Relaxed structures: CdSiPAs

In CdSiPAs, every As atom was replaced by Sb or Bi. Each began in the structure of CdSiPAs, and the atoms and the lattice relaxed within its symmetry.

CdSiPAs (I212121), relaxed in LDA (CP2K):
{"group": "I2_12_12_1", "cell": {"a": 5.669, "b": 5.754, "c": 10.697}, "sites": [["As", "4a", 0.216, 0, 0.25], ["Cd", "4c", 0, 0.25, 0.6178], ["P", "4b", 0.25, 0.4549, 0], ["Si", "4c", 0, 0.25, 0.1208]]}

CdSiPSb (I212121), relaxed in PBEsol (our DFT code):
{"group": "I2_12_12_1", "cell": {"a": 5.846, "b": 6.064, "c": 11.286}, "sites": [["Cd", "4c", 0, 0.25, 0.6042], ["P", "4b", 0.25, 0.4521, 0], ["Sb", "4a", 0.2279, 0, 0.25], ["Si", "4c", 0, 0.25, 0.1119]]}

CdSiPSb (I212121), relaxed in LDA (CP2K):
{"group": "I2_12_12_1", "cell": {"a": 5.809, "b": 6.015, "c": 11.213}, "sites": [["Cd", "4c", 0, 0.25, 0.6057], ["P", "4b", 0.25, 0.4524, 0], ["Sb", "4a", 0.2271, 0, 0.25], ["Si", "4c", 0, 0.25, 0.1119]]}

CdSiPBi (I212121), relaxed in PBEsol (our DFT code):
{"group": "I2_12_12_1", "cell": {"a": 5.783, "b": 6.21, "c": 11.653}, "sites": [["Bi", "4a", 0.2472, 0, 0.25], ["Cd", "4c", 0, 0.25, 0.5893], ["P", "4b", 0.25, 0.4456, 0], ["Si", "4c", 0, 0.25, 0.1123]]}

CdSiPBi (I212121), relaxed in LDA (CP2K):
{"group": "I2_12_12_1", "cell": {"a": 5.771, "b": 6.151, "c": 11.509}, "sites": [["Bi", "4a", 0.2428, 0, 0.25], ["Cd", "4c", 0, 0.25, 0.593], ["P", "4b", 0.25, 0.447, 0], ["Si", "4c", 0, 0.25, 0.1119]]}

CdSiPSb (I212121), held on the lattice of CdSiPAs, relaxed in r2SCAN (our DFT code):
{"group": "I2_12_12_1", "cell": {"a": 5.763, "b": 5.843, "c": 10.713}, "sites": [["Cd", "4c", 0, 0.25, 0.6003], ["P", "4b", 0.25, 0.4499, 0], ["Sb", "4a", 0.2291, 0, 0.25], ["Si", "4c", 0, 0.25, 0.1122]]}

CdSiPSb (I212121), held on the lattice of CdSiPAs, relaxed in PBEsol (our DFT code):
{"group": "I2_12_12_1", "cell": {"a": 5.714, "b": 5.796, "c": 10.736}, "sites": [["Cd", "4c", 0, 0.25, 0.5985], ["P", "4b", 0.25, 0.4517, 0], ["Sb", "4a", 0.2336, 0, 0.25], ["Si", "4c", 0, 0.25, 0.1133]]}

CdSiPSb (I212121), held on the lattice of CdSiPAs, relaxed in LDA (CP2K):
{"group": "I2_12_12_1", "cell": {"a": 5.669, "b": 5.753, "c": 10.698}, "sites": [["Cd", "4c", 0, 0.25, 0.6006], ["P", "4b", 0.25, 0.4518, 0], ["Sb", "4a", 0.2315, 0, 0.25], ["Si", "4c", 0, 0.25, 0.1131]]}
